Relaxed point defects in BiGeSbO6 (P312)

Each is one defect in a periodic cell, named by the atoms that it adds and removes. Nearby atoms may have rearranged, and its site needn't be the most stable one. Unless it was free, the lattice is the bulk crystal's, which may come from another functional.

One O vacancy (Bi8Ge8O47Sb8, charge +2), loosely relaxed in r2SCAN:
71
Lattice="0 0 -10.0328 -5.1385 -8.9001 0 -10.2769 0 0" pbc="T T T"
Bi -12.848 -4.466 -10.028
O -8.667 -2.814 -8.668
O -6.144 -1.787 -8.685
O -11.173 -7.218 -8.637
O -6.063 -7.024 -8.63
O -8.724 -6.015 -8.617
O -10.994 -4.502 -8.601
O -3.498 -2.723 -8.565
O -0.984 -1.622 -8.63
O -8.351 -0.079 -8.647
O -3.198 -0.007 -8.626
O -3.586 -6.13 -8.529
Sb -7.723 -7.356 -7.556
Ge -7.736 -1.543 -7.603
Sb -12.781 -7.489 -7.54
Ge -10.298 -5.928 -7.536
Sb -10.297 -2.976 -7.547
Ge -2.5 -1.407 -7.536
Sb -5.062 -2.773 -7.393
Ge -5.062 -6.136 -7.34
O -4.564 -4.5 -6.665
O -6.968 -8.867 -6.513
O -9.35 -7.196 -6.466
O -6.81 -2.871 -6.534
O -9.254 -1.666 -6.486
O -6.962 -0.153 -6.546
O -14.42 -7.348 -6.358
O -11.838 -6.148 -6.431
O -6.699 -6.046 -6.437
O -9.67 -4.497 -6.446
O -1.648 -2.721 -6.445
O -4.068 -1.512 -6.367
Bi -10.294 -8.8 -4.963
Bi -7.773 -4.451 -4.983
Bi -10.282 -0.105 -4.966
Bi -12.719 -4.45 -4.926
O -11.216 -7.165 -3.569
O -6.033 -7.245 -3.596
O -8.717 -6.094 -3.571
O -5.816 -4.505 -3.615
O -3.477 -2.833 -3.559
O -8.662 -2.73 -3.582
O -1.034 -1.674 -3.559
O -6.131 -1.616 -3.602
O -3.237 -0.079 -3.6
O -8.351 -0.008 -3.598
O -3.545 -6.006 -3.539
O -10.913 -4.491 -3.521
Sb -7.697 -7.456 -2.536
Sb -12.858 -7.385 -2.487
Ge -10.265 -5.956 -2.474
Ge -5.164 -5.923 -2.517
Sb -5.169 -2.979 -2.524
Sb -10.274 -2.933 -2.459
Ge -2.597 -1.517 -2.494
Ge -7.708 -1.444 -2.535
O -6.756 -6.092 -1.465
O -6.859 -2.778 -1.485
O -9.361 -7.256 -1.439
O -4.241 -7.206 -1.435
O -11.829 -6.058 -1.396
O -9.543 -4.487 -1.393
O -4.587 -4.493 -1.38
O -1.661 -2.812 -1.399
O -9.293 -1.57 -1.425
O -4.166 -1.647 -1.443
O -1.92 -0.078 -1.443
O -7.039 -0.027 -1.446
Bi -10.259 -8.896 -0.052
Bi -7.766 -4.447 -0.115
Bi -5.14 -8.886 -0.04

One O vacancy (Bi8Ge8O47Sb8, charge +1, atomic moments summing to 0.7 μB), loosely relaxed in r2SCAN:
71
Lattice="0 0 -10.0328 -5.1385 -8.9001 0 -10.2769 0 0" pbc="T T T"
Bi -12.84 -4.488 -10.029
O -8.639 -2.786 -8.656
O -3.414 -2.761 -8.678
O -6.148 -1.619 -8.675
O -3.198 0.001 -8.65
O -11.208 -7.184 -8.626
O -6.054 -7.034 -8.565
O -8.723 -6.017 -8.603
O -10.971 -4.477 -8.612
O -0.966 -1.576 -8.615
O -8.371 -0.043 -8.611
O -3.615 -6.083 -8.474
Sb -5.116 -2.984 -7.614
Sb -10.282 -2.948 -7.556
Ge -7.699 -1.507 -7.576
Ge -2.56 -1.445 -7.569
Sb -12.81 -7.455 -7.51
Sb -7.733 -7.37 -7.54
Ge -10.303 -5.906 -7.529
Ge -5.074 -6.096 -7.263
O -9.386 -7.211 -6.478
O -9.66 -4.478 -6.451
O -6.8 -2.815 -6.523
O -1.651 -2.722 -6.472
O -9.247 -1.651 -6.474
O -4.151 -1.65 -6.535
O -6.994 -0.094 -6.486
O -1.922 -0.004 -6.481
O -11.857 -6.094 -6.435
O -6.73 -6.049 -6.393
O -4.49 -4.537 -6.443
O -14.446 -7.363 -6.329
Bi -12.782 -4.414 -4.991
Bi -7.75 -4.385 -5.004
Bi -10.307 -0.125 -4.97
Bi -5.124 -0.027 -5.042
O -6.001 -7.253 -3.586
O -11.178 -7.23 -3.619
O -8.67 -6.085 -3.595
O -3.533 -5.999 -3.556
O -5.823 -4.505 -3.589
O -3.503 -2.803 -3.562
O -8.672 -2.723 -3.565
O -6.157 -1.627 -3.596
O -3.203 -0.081 -3.601
O -8.386 -0.02 -3.596
O -10.892 -4.506 -3.522
O -1.036 -1.702 -3.543
Sb -7.674 -7.451 -2.542
Sb -12.831 -7.391 -2.534
Ge -10.237 -5.978 -2.53
Ge -5.138 -5.923 -2.509
Sb -5.179 -2.97 -2.511
Ge -2.599 -1.514 -2.482
Ge -7.73 -1.445 -2.517
Sb -10.28 -2.966 -2.439
O -9.333 -7.249 -1.466
O -6.863 -2.775 -1.465
O -7.053 -0.031 -1.454
O -4.194 -7.187 -1.437
O -11.785 -6.097 -1.445
O -6.721 -6.108 -1.446
O -9.521 -4.5 -1.389
O -4.568 -4.479 -1.381
O -1.678 -2.828 -1.388
O -9.314 -1.578 -1.407
O -4.179 -1.628 -1.439
O -1.903 -0.081 -1.442
Bi -7.743 -4.453 -0.082
Bi -10.282 -8.878 -0.024
Bi -5.133 -8.859 -0.02

One Sb vacancy (Bi8Ge8O48Sb7, charge -5), relaxed in r2SCAN:
71
Lattice="0 0 -10.0328 -5.1385 -8.9001 0 -10.2769 0 0" pbc="T T T"
Bi -7.706 -4.448 -9.964
Bi -15.239 -8.887 -9.9
Bi -10.377 -8.756 -9.904
Bi -12.917 -4.609 -9.904
O -11.092 -7.167 -8.74
O -3.651 -6.006 -8.713
O -8.368 -0.162 -8.734
O -6.045 -7.236 -8.575
O -8.659 -6.031 -8.587
O -10.945 -4.496 -8.574
O -5.856 -4.482 -8.597
O -8.6 -2.83 -8.595
O -3.488 -2.786 -8.585
O -6.118 -1.607 -8.561
O -0.976 -1.625 -8.577
O -3.23 -0.039 -8.588
Sb -7.706 -7.384 -7.526
Ge -10.431 -6.026 -7.53
Ge -4.986 -6.024 -7.52
Sb -10.24 -2.988 -7.524
Sb -5.168 -2.987 -7.524
Ge -2.569 -1.485 -7.525
Ge -7.707 -1.302 -7.522
O -9.375 -7.25 -6.489
O -6.752 -6.039 -6.455
O -9.556 -4.485 -6.452
O -4.47 -4.498 -6.472
O -6.815 -2.836 -6.461
O -1.65 -2.794 -6.471
O -9.289 -1.619 -6.476
O -4.152 -1.635 -6.463
O -1.905 -0.038 -6.463
O -4.33 -7.187 -6.327
O -11.751 -6.02 -6.321
O -7.045 -0.161 -6.312
Bi -10.451 -8.888 -5.147
Bi -15.318 -8.762 -5.143
Bi -12.769 -4.612 -5.149
Bi -7.708 -4.452 -5.085
O -11.2 -7.214 -3.579
O -6.053 -7.196 -3.592
O -8.692 -6.092 -3.574
O -3.565 -6.09 -3.57
O -10.908 -4.511 -3.596
O -5.782 -4.486 -3.579
O -8.637 -2.77 -3.58
O -3.484 -2.763 -3.589
O -6.151 -1.641 -3.585
O -0.998 -1.636 -3.583
O -3.211 -0.052 -3.591
O -8.352 -0.046 -3.575
Sb -7.705 -7.46 -2.508
Sb -12.844 -7.418 -2.509
Ge -10.262 -5.927 -2.51
Ge -5.153 -5.926 -2.507
Sb -10.31 -2.951 -2.508
Sb -5.1 -2.95 -2.508
Ge -7.707 -1.502 -2.507
Ge -2.568 -1.485 -2.508
O -9.365 -7.206 -1.433
O -4.216 -7.219 -1.443
O -11.844 -6.097 -1.443
O -6.716 -6.1 -1.436
O -9.63 -4.488 -1.438
O -4.505 -4.511 -1.42
O -6.779 -2.778 -1.443
O -1.653 -2.77 -1.431
O -9.257 -1.651 -1.423
O -4.133 -1.642 -1.427
O -1.921 -0.053 -1.426
O -7.062 -0.046 -1.44

One Sb vacancy (Bi8Ge8O48Sb7, charge -4, atomic moments summing to 0.9 μB), loosely relaxed in r2SCAN:
71
Lattice="0 0 -10.0328 -5.1385 -8.9001 0 -10.2769 0 0" pbc="T T T"
Bi -7.705 -4.451 -9.958
Bi -15.248 -8.884 -9.894
Bi -10.368 -8.769 -9.904
Bi -12.918 -4.607 -9.892
O -11.116 -7.193 -8.714
O -3.636 -6.011 -8.706
O -8.369 -0.129 -8.715
O -6.044 -7.242 -8.585
O -8.683 -6.05 -8.59
O -10.951 -4.5 -8.576
O -5.852 -4.486 -8.588
O -8.597 -2.817 -8.594
O -3.489 -2.782 -8.586
O -6.113 -1.597 -8.573
O -0.975 -1.628 -8.58
O -3.23 -0.041 -8.593
Sb -7.706 -7.385 -7.526
Ge -10.431 -6.025 -7.525
Ge -4.982 -6.025 -7.522
Sb -10.238 -2.99 -7.523
Sb -5.167 -2.986 -7.524
Ge -2.566 -1.487 -7.524
Ge -7.707 -1.307 -7.526
O -9.382 -7.261 -6.477
O -6.749 -6.04 -6.464
O -9.567 -4.497 -6.452
O -4.463 -4.496 -6.463
O -6.81 -2.805 -6.458
O -1.648 -2.793 -6.468
O -9.287 -1.615 -6.473
O -4.151 -1.632 -6.458
O -1.908 -0.039 -6.462
O -4.321 -7.197 -6.338
O -11.779 -6.038 -6.334
O -7.034 -0.124 -6.34
Bi -15.319 -8.763 -5.155
Bi -12.777 -4.606 -5.156
Bi -10.436 -8.889 -5.145
Bi -7.706 -4.451 -5.091
O -11.189 -7.226 -3.58
O -6.053 -7.198 -3.593
O -8.693 -6.084 -3.577
O -3.558 -6.084 -3.571
O -10.918 -4.509 -3.593
O -5.788 -4.489 -3.58
O -8.632 -2.774 -3.578
O -3.478 -2.779 -3.576
O -6.145 -1.638 -3.582
O -0.999 -1.635 -3.586
O -8.352 -0.048 -3.573
O -3.233 -0.05 -3.584
Sb -12.842 -7.422 -2.509
Sb -7.703 -7.446 -2.511
Ge -10.262 -5.926 -2.511
Ge -5.15 -5.927 -2.508
Sb -10.307 -2.951 -2.508
Sb -5.111 -2.957 -2.504
Ge -7.708 -1.502 -2.506
Ge -2.563 -1.489 -2.508
O -9.362 -7.211 -1.435
O -4.219 -7.228 -1.444
O -11.844 -6.095 -1.445
O -6.715 -6.094 -1.436
O -9.624 -4.489 -1.439
O -4.501 -4.51 -1.421
O -6.786 -2.782 -1.44
O -1.654 -2.77 -1.428
O -9.263 -1.642 -1.424
O -4.143 -1.627 -1.434
O -1.903 -0.05 -1.441
O -7.047 -0.049 -1.436

One Ge vacancy (Bi8Ge7O48Sb8, charge -4), relaxed in r2SCAN:
71
Lattice="0 0 -10.0328 -5.1385 -8.9001 0 -10.2769 0 0" pbc="T T T"
Bi -5.2 -8.804 -9.958
Bi -12.895 -4.543 -9.961
Bi -7.595 -4.443 -9.957
Bi -10.276 -8.896 -9.944
O -6.199 -7.313 -8.802
O -13.679 -6.14 -8.785
O -5.803 -4.321 -8.805
O -11.168 -7.271 -8.571
O -8.699 -6.05 -8.563
O -10.934 -4.504 -8.594
O -8.616 -2.765 -8.596
O -3.466 -2.777 -8.574
O -6.096 -1.578 -8.565
O -0.999 -1.617 -8.588
O -8.377 -0.055 -8.578
O -3.282 -0.037 -8.572
Sb -12.94 -7.362 -7.525
Sb -7.611 -7.359 -7.524
Ge -10.278 -5.967 -7.523
Sb -5.136 -3.076 -7.527
Sb -10.276 -2.966 -7.526
Ge -7.677 -1.464 -7.527
Ge -2.601 -1.462 -7.526
O -9.387 -7.279 -6.486
O -11.849 -6.065 -6.473
O -9.624 -4.503 -6.453
O -6.814 -2.79 -6.488
O -1.666 -2.771 -6.463
O -9.272 -1.628 -6.457
O -4.176 -1.585 -6.48
O -1.895 -0.055 -6.476
O -6.994 -0.041 -6.478
O -14.37 -7.334 -6.267
O -4.469 -4.323 -6.251
O -6.866 -6.156 -6.249
Bi -15.357 -8.812 -5.089
Bi -7.658 -4.547 -5.093
Bi -2.68 -4.44 -5.093
Bi -5.14 0 -5.106
O -11.19 -7.207 -3.582
O -6.047 -7.221 -3.568
O -8.699 -6.09 -3.588
O -3.562 -6.069 -3.564
O -10.912 -4.498 -3.586
O -5.797 -4.5 -3.57
O -3.5 -2.759 -3.597
O -8.631 -2.749 -3.586
O -6.14 -1.628 -3.576
O -1.006 -1.641 -3.58
O -3.214 -0.052 -3.583
O -8.345 -0.036 -3.598
Sb -12.836 -7.421 -2.509
Sb -7.714 -7.421 -2.509
Ge -10.277 -5.904 -2.508
Ge -5.138 -5.932 -2.51
Sb -10.276 -2.966 -2.508
Sb -5.138 -2.957 -2.51
Ge -7.732 -1.494 -2.509
Ge -2.548 -1.495 -2.509
O -4.231 -7.227 -1.456
O -6.708 -6.077 -1.45
O -4.479 -4.5 -1.451
O -9.366 -7.216 -1.441
O -11.848 -6.1 -1.421
O -9.641 -4.499 -1.429
O -6.782 -2.769 -1.43
O -1.651 -2.757 -1.437
O -9.269 -1.646 -1.432
O -4.132 -1.637 -1.435
O -7.061 -0.052 -1.434
O -1.929 -0.038 -1.42

One Ge vacancy (Bi8Ge7O48Sb8, charge -3, atomic moments summing to 0.9 μB), loosely relaxed in r2SCAN:
71
Lattice="0 0 -10.0328 -5.1385 -8.9001 0 -10.2769 0 0" pbc="T T T"
Bi -5.194 -8.81 -9.953
Bi -12.894 -4.542 -9.952
Bi -7.606 -4.442 -9.957
Bi -10.278 -8.898 -9.932
O -6.168 -7.308 -8.793
O -13.693 -6.124 -8.78
O -5.821 -4.358 -8.786
O -11.171 -7.269 -8.563
O -8.688 -6.038 -8.571
O -10.932 -4.504 -8.594
O -8.619 -2.767 -8.6
O -3.467 -2.786 -8.576
O -6.1 -1.604 -8.568
O -1.004 -1.62 -8.591
O -8.386 -0.055 -8.584
O -3.276 -0.028 -8.57
Sb -12.951 -7.355 -7.526
Sb -7.599 -7.352 -7.528
Ge -10.276 -5.967 -7.523
Sb -5.137 -3.089 -7.523
Sb -10.279 -2.965 -7.526
Ge -7.676 -1.466 -7.528
Ge -2.606 -1.459 -7.526
O -9.368 -7.263 -6.484
O -11.854 -6.058 -6.468
O -6.819 -2.805 -6.48
O -1.666 -2.766 -6.46
O -9.272 -1.628 -6.458
O -4.181 -1.594 -6.481
O -1.887 -0.051 -6.475
O -6.998 -0.039 -6.488
O -9.624 -4.5 -6.449
O -14.39 -7.33 -6.273
O -6.845 -6.127 -6.263
O -4.456 -4.353 -6.262
Bi -10.279 -8.898 -5.118
Bi -15.358 -8.813 -5.097
Bi -7.664 -4.54 -5.094
Bi -2.671 -4.443 -5.098
O -11.189 -7.213 -3.581
O -6.045 -7.225 -3.564
O -8.701 -6.086 -3.586
O -3.561 -6.062 -3.564
O -10.928 -4.499 -3.572
O -5.812 -4.497 -3.571
O -8.622 -2.764 -3.58
O -3.493 -2.765 -3.594
O -6.136 -1.625 -3.58
O -1.004 -1.639 -3.583
O -8.349 -0.039 -3.598
O -3.221 -0.049 -3.582
Sb -12.84 -7.42 -2.509
Sb -7.713 -7.421 -2.507
Ge -10.278 -5.919 -2.505
Ge -5.14 -5.93 -2.509
Sb -10.279 -2.962 -2.508
Sb -5.138 -2.957 -2.51
Ge -7.721 -1.486 -2.511
Ge -2.552 -1.492 -2.509
O -4.236 -7.232 -1.454
O -4.474 -4.499 -1.454
O -9.365 -7.222 -1.437
O -11.847 -6.097 -1.421
O -6.719 -6.064 -1.449
O -9.622 -4.498 -1.437
O -6.788 -2.77 -1.431
O -1.651 -2.759 -1.436
O -9.274 -1.632 -1.444
O -4.136 -1.632 -1.437
O -7.054 -0.05 -1.435
O -1.92 -0.04 -1.423

One interstitial O atom (Bi8Ge8O49Sb8, charge -2), loosely relaxed in r2SCAN:
73
Lattice="0 0 -10.0328 -5.1385 -8.9001 0 -10.2769 0 0" pbc="T T T"
Bi -12.827 -4.607 -9.99
Bi -10.349 -8.847 -9.873
O -6.072 -1.966 -8.996
O -6.171 -7.205 -8.65
O -11.355 -6.947 -8.737
O -5.732 -4.559 -8.689
O -10.902 -4.385 -8.65
O -8.582 -2.813 -8.718
O -3.586 -6.172 -8.56
O -8.757 -6.112 -8.632
O -3.325 -2.833 -8.631
O -0.918 -1.53 -8.573
O -8.409 -0.059 -8.581
O -3.242 -0.075 -8.594
Ge -7.544 -1.545 -7.794
Sb -5.027 -3.017 -7.65
Ge -5.189 -5.959 -7.582
Ge -10.328 -5.871 -7.589
Sb -10.191 -2.909 -7.561
Sb -7.776 -7.423 -7.495
Ge -2.509 -1.466 -7.503
Sb -12.829 -7.489 -7.388
O -6.278 -0.157 -7.392
O -6.687 -2.746 -6.602
O -9.477 -7.209 -6.495
O -4.408 -7.23 -6.532
O -11.869 -5.97 -6.48
O -6.81 -5.999 -6.504
O -9.576 -4.476 -6.507
O -4.481 -4.53 -6.498
O -9.065 -1.664 -6.533
O -4.081 -1.72 -6.507
O -1.905 -0.014 -6.451
O -11.823 -2.734 -6.449
O -12.812 -8.381 -5.573
Bi -5.486 -0.018 -5.206
Bi -15.073 -8.891 -5.09
Bi -7.694 -4.384 -5.041
Bi -2.571 -4.408 -5.034
O -11.159 -7.274 -3.565
O -5.962 -7.237 -3.612
O -13.78 -6.077 -3.585
O -8.642 -6.043 -3.645
O -10.937 -4.529 -3.599
O -5.773 -4.484 -3.627
O -3.523 -2.755 -3.592
O -8.695 -2.742 -3.559
O -6.246 -1.635 -3.559
O -3.239 -0.054 -3.601
O -1.022 -1.654 -3.547
O -8.542 -0.074 -3.292
Sb -7.662 -7.45 -2.596
Sb -12.806 -7.427 -2.47
Ge -10.22 -5.959 -2.546
Ge -5.102 -5.917 -2.544
Sb -10.342 -2.98 -2.477
Sb -5.16 -2.937 -2.51
Ge -2.603 -1.468 -2.516
Ge -7.772 -1.524 -2.4
O -9.291 -7.206 -1.48
O -11.778 -6.099 -1.451
O -6.681 -6.101 -1.497
O -9.601 -4.517 -1.462
O -4.485 -4.471 -1.462
O -6.852 -2.873 -1.471
O -4.159 -7.117 -1.383
O -1.732 -2.835 -1.419
O -4.195 -1.582 -1.442
O -7.039 -0.075 -1.352
O -1.887 -0.051 -1.442
O -9.323 -1.717 -1.312
Bi -7.687 -4.539 -0.051
Bi -5.156 -8.827 -0.011

One interstitial O atom (Bi8Ge8O49Sb8, charge -1, atomic moments summing to 0.9 μB), loosely relaxed in r2SCAN:
73
Lattice="0 0 -10.0328 -5.1385 -8.9001 0 -10.2769 0 0" pbc="T T T"
Bi -10.273 -8.852 -10.026
Bi -12.858 -4.547 -10.014
O -6.087 -1.843 -8.895
O -6.129 -7.204 -8.652
O -11.287 -7.099 -8.665
O -5.717 -4.536 -8.703
O -10.93 -4.441 -8.653
O -8.622 -2.812 -8.73
O -3.558 -6.151 -8.577
O -8.742 -6.107 -8.64
O -3.37 -2.8 -8.632
O -0.943 -1.559 -8.588
O -8.402 -0.056 -8.563
O -3.233 -0.064 -8.595
Ge -7.619 -1.573 -7.745
Ge -10.313 -5.906 -7.585
Ge -5.162 -5.943 -7.588
Sb -5.06 -2.998 -7.628
Sb -10.234 -2.944 -7.572
Sb -7.748 -7.417 -7.517
Ge -2.529 -1.468 -7.516
Sb -12.835 -7.468 -7.409
O -6.431 -0.25 -7.099
O -6.753 -2.842 -6.616
O -9.429 -7.213 -6.485
O -4.368 -7.225 -6.516
O -11.863 -5.982 -6.484
O -6.776 -6.01 -6.515
O -9.588 -4.489 -6.515
O -4.467 -4.518 -6.505
O -11.857 -2.745 -6.456
O -9.127 -1.677 -6.527
O -4.099 -1.697 -6.49
O -1.896 -0.02 -6.45
O -12.72 -8.391 -5.569
Bi -10.427 -8.895 -5.074
Bi -7.705 -4.403 -5.069
Bi -10.09 -0.022 -5.073
Bi -2.572 -4.412 -5.045
O -5.985 -7.24 -3.629
O -8.667 -6.063 -3.632
O -3.511 -6.078 -3.592
O -10.935 -4.513 -3.597
O -5.77 -4.486 -3.644
O -8.671 -2.739 -3.579
O -3.512 -2.742 -3.602
O -6.209 -1.615 -3.576
O -1.006 -1.632 -3.567
O -3.231 -0.05 -3.606
O -11.162 -7.251 -3.549
O -8.517 -0.051 -3.359
Sb -7.668 -7.435 -2.585
Ge -5.109 -5.918 -2.56
Sb -12.821 -7.415 -2.468
Ge -10.236 -5.94 -2.535
Sb -10.314 -2.971 -2.495
Sb -5.157 -2.946 -2.532
Ge -2.586 -1.473 -2.521
Ge -7.757 -1.503 -2.441
O -9.305 -7.213 -1.472
O -6.685 -6.088 -1.509
O -9.599 -4.508 -1.459
O -4.485 -4.473 -1.478
O -6.832 -2.838 -1.474
O -4.182 -1.59 -1.454
O -4.188 -7.136 -1.401
O -11.793 -6.092 -1.428
O -1.708 -2.808 -1.441
O -9.307 -1.69 -1.352
O -7.035 -0.064 -1.381
O -1.901 -0.044 -1.446
Bi -7.681 -4.522 -0.053
Bi -5.144 -8.847 -0.01

One interstitial Bi atom (Bi9Ge8O48Sb8, charge +5), loosely relaxed in r2SCAN:
73
Lattice="0 0 -10.0328 -5.1385 -8.9001 0 -10.2769 0 0" pbc="T T T"
Bi -10.272 -5.936 -10.031
Bi -7.284 -4.21 -10.03
Bi -2.993 -4.206 -10.031
Bi -10.276 -0.001 -10.031
O -8.402 -8.897 -8.585
O -11.075 -7.232 -8.563
O -6.045 -7.182 -8.639
O -13.777 -6.065 -8.573
O -8.743 -5.971 -8.566
O -11.002 -4.592 -8.571
O -5.576 -4.47 -8.639
O -8.647 -2.825 -8.588
O -3.617 -2.596 -8.639
O -6.214 -1.822 -8.628
O -1.029 -1.636 -8.634
O -8.33 -0.072 -8.639
Sb -12.873 -7.462 -7.525
Sb -7.653 -7.419 -7.528
Ge -5.093 -5.962 -7.524
Sb -10.3 -2.921 -7.533
Ge -7.756 -1.507 -7.524
Ge -2.569 -1.43 -7.526
Sb -5.139 -2.968 -7.39
Ge -10.278 -5.933 -7.136
O -1.732 -2.829 -6.551
O -4.231 -7.251 -6.455
O -6.714 -5.999 -6.536
O -9.3 -1.618 -6.453
O -6.983 -0.088 -6.528
O -1.892 -0.042 -6.452
O -9.255 -7.198 -6.365
O -11.881 -6.191 -6.357
O -4.468 -4.515 -6.406
O -9.696 -4.414 -6.363
O -6.822 -2.786 -6.418
O -4.135 -1.611 -6.409
Bi -7.662 -4.424 -5.013
Bi -2.619 -4.421 -5.014
Bi -5.138 -0.054 -5.015
Bi 0 -0.001 -5.015
O -11.302 -7.197 -3.667
O -8.67 -6.186 -3.664
O -10.854 -4.417 -3.673
O -6.048 -7.242 -3.577
O -5.811 -4.514 -3.619
O -3.462 -2.774 -3.622
O -6.137 -1.599 -3.612
O -0.975 -1.611 -3.573
O -8.387 -0.037 -3.578
O -3.556 -5.985 -3.479
O -8.554 -2.809 -3.501
O -3.3 -0.087 -3.493
Ge -10.278 -5.934 -2.892
Sb -5.138 -2.966 -2.639
Sb -7.679 -7.464 -2.501
Sb -12.898 -7.418 -2.499
Ge -5.185 -5.96 -2.502
Sb -10.251 -2.923 -2.503
Ge -2.522 -1.508 -2.505
Ge -7.712 -1.429 -2.506
O -9.478 -7.243 -1.465
O -11.8 -5.976 -1.461
O -9.551 -4.592 -1.464
O -11.913 -2.836 -1.455
O -12.155 -8.898 -1.442
O -4.236 -7.19 -1.395
O -6.774 -6.076 -1.444
O -4.702 -4.469 -1.389
O -6.668 -2.606 -1.401
O -4.057 -1.836 -1.39
O -9.243 -1.648 -1.392
O -1.944 -0.074 -1.388
Bi -5.135 -0.486 0

One interstitial Bi atom (Bi9Ge8O48Sb8, charge +3), loosely relaxed in r2SCAN:
73
Lattice="0 0 -10.0328 -5.1385 -8.9001 0 -10.2769 0 0" pbc="T T T"
Bi -10.256 -5.95 -10.031
Bi -7.357 -4.246 -10.025
O -3.576 -2.649 -8.654
O -8.393 -8.897 -8.568
O -6.063 -7.191 -8.609
O -3.509 -6.068 -8.561
O -5.652 -4.479 -8.648
O -8.649 -2.816 -8.573
O -6.193 -1.758 -8.643
O -1.015 -1.647 -8.611
O -8.338 -0.049 -8.616
O -11.081 -7.286 -8.39
O -8.69 -5.946 -8.37
O -11.034 -4.561 -8.408
Sb -12.843 -7.447 -7.478
Sb -7.677 -7.403 -7.469
Ge -5.106 -5.966 -7.514
Sb -10.306 -2.952 -7.482
Sb -5.14 -2.964 -7.451
Ge -7.757 -1.489 -7.518
Ge -2.559 -1.439 -7.519
Ge -10.277 -5.933 -7.11
O -6.808 -2.77 -6.455
O -1.713 -2.766 -6.469
O -7.047 -0.098 -6.452
O -4.227 -7.246 -6.447
O -6.664 -6.058 -6.443
O -4.486 -4.504 -6.445
O -9.301 -1.619 -6.446
O -4.135 -1.626 -6.447
O -1.892 -0.046 -6.439
O -9.284 -7.232 -6.283
O -11.895 -6.148 -6.285
O -9.664 -4.42 -6.282
Bi -7.646 -4.413 -5.014
Bi -2.632 -4.417 -5.015
Bi -5.142 -0.071 -5.013
Bi -10.272 0 -5.013
O -11.282 -7.221 -3.747
O -8.656 -6.143 -3.746
O -10.9 -4.423 -3.746
O -6.046 -7.238 -3.589
O -3.601 -6.039 -3.56
O -5.795 -4.507 -3.582
O -8.572 -2.752 -3.574
O -3.478 -2.763 -3.586
O -6.141 -1.62 -3.572
O -0.973 -1.614 -3.584
O -3.223 -0.1 -3.59
O -8.383 -0.04 -3.583
Ge -10.278 -5.933 -2.92
Sb -7.705 -7.45 -2.56
Sb -10.247 -2.952 -2.553
Sb -5.138 -2.969 -2.578
Sb -12.873 -7.402 -2.546
Ge -5.172 -5.966 -2.508
Ge -2.524 -1.492 -2.519
Ge -7.723 -1.439 -2.508
O -9.474 -7.302 -1.66
O -11.848 -5.962 -1.623
O -9.514 -4.563 -1.639
O -6.77 -6.081 -1.46
O -1.636 -2.825 -1.471
O -7.023 -0.002 -1.452
O -4.221 -7.202 -1.418
O -4.627 -4.482 -1.377
O -6.708 -2.659 -1.383
O -4.082 -1.768 -1.384
O -9.262 -1.657 -1.412
O -1.945 -0.054 -1.419
Bi -2.91 -4.249 0.001
Bi -5.136 -0.41 -0.004
Bi -0.003 0 0

One interstitial Bi atom (Bi9Ge8O48Sb8, charge +4, atomic moments summing to 0.9 μB), loosely relaxed in r2SCAN:
73
Lattice="0 0 -10.0328 -5.1385 -8.9001 0 -10.2769 0 0" pbc="T T T"
Bi -10.27 -5.942 -10.031
Bi -7.319 -4.224 -10.028
Bi -2.956 -4.226 -10.031
O -6.059 -7.19 -8.62
O -3.509 -6.064 -8.564
O -5.626 -4.476 -8.644
O -8.643 -2.818 -8.578
O -3.587 -2.635 -8.644
O -6.198 -1.781 -8.636
O -1.017 -1.645 -8.62
O -8.333 -0.054 -8.623
O -3.259 -0.002 -8.577
O -11.081 -7.26 -8.453
O -8.719 -5.965 -8.451
O -11.017 -4.574 -8.465
Sb -12.86 -7.448 -7.493
Sb -7.67 -7.417 -7.493
Ge -5.108 -5.963 -7.519
Sb -10.297 -2.938 -7.5
Ge -7.751 -1.492 -7.521
Ge -2.561 -1.441 -7.524
Sb -5.138 -2.967 -7.429
Ge -10.278 -5.934 -7.116
O -6.697 -6.029 -6.487
O -1.715 -2.796 -6.504
O -7.017 -0.087 -6.483
O -4.234 -7.245 -6.447
O -4.487 -4.511 -6.427
O -6.812 -2.771 -6.44
O -9.295 -1.617 -6.447
O -4.131 -1.624 -6.431
O -1.893 -0.049 -6.443
O -9.275 -7.223 -6.313
O -11.891 -6.161 -6.308
O -9.668 -4.42 -6.315
Bi -7.648 -4.414 -5.012
Bi -2.631 -4.414 -5.014
Bi -5.14 -0.071 -5.015
Bi -10.275 -0.002 -5.014
O -11.282 -7.218 -3.715
O -8.657 -6.156 -3.715
O -10.884 -4.422 -3.72
O -6.043 -7.237 -3.587
O -5.797 -4.511 -3.599
O -3.475 -2.759 -3.602
O -6.144 -1.615 -3.589
O -0.98 -1.612 -3.582
O -8.384 -0.043 -3.584
O -3.574 -6.017 -3.528
O -8.569 -2.783 -3.543
O -3.264 -0.086 -3.544
Ge -10.275 -5.933 -2.913
Sb -5.139 -2.967 -2.601
Sb -7.687 -7.451 -2.536
Sb -12.882 -7.415 -2.531
Ge -5.17 -5.962 -2.506
Sb -10.256 -2.94 -2.534
Ge -2.528 -1.495 -2.511
Ge -7.721 -1.44 -2.507
O -9.47 -7.268 -1.58
O -11.826 -5.971 -1.567
O -9.533 -4.574 -1.572
O -6.766 -6.076 -1.454
O -1.641 -2.829 -1.465
O -4.222 -7.197 -1.411
O -4.649 -4.476 -1.387
O -6.694 -2.641 -1.391
O -4.075 -1.79 -1.387
O -9.258 -1.655 -1.407
O -1.942 -0.059 -1.408
O -7.02 -0.005 -1.449
Bi -5.14 -0.453 -0.003
Bi 0 0 0
